Relaxed structures: AgIn with Zn on 3 of 10 Ag sites

The cell and atoms relaxed within their starting symmetry. The learned potential PET-MAD chose the sites of any additives.

The crystal (Ag7In10Zn3), relaxed in r2SCAN:
20
Lattice="7.419 -1.2082 -0.0161 -4.0861 8.7714 -0.0083 -1.3818 -0.665 7.0116" pbc="T T T"
In 3.023 5.299 0.649
Ag 3.233 0.56 0.806
In -1.496 5.487 0.909
Ag -1.503 2.678 1.698
In 0.886 7.185 1.754
Zn 0.728 4.239 2.198
In 0.688 0.513 2.313
In 3.227 2.663 2.668
Zn -2.859 6.443 3.196
Ag 3.119 -0.439 3.587
Ag -1.514 1.199 4.215
In -1.517 4.086 4.349
Zn 1.026 2.664 4.409
In 1.082 5.789 4.512
In 0.536 -0.513 5.332
Ag 3.284 4.033 5.347
In 3.582 1.166 5.919
Ag -1.415 6.504 5.909
Ag 5.288 -1.231 6.759
In -0.201 2.158 6.865
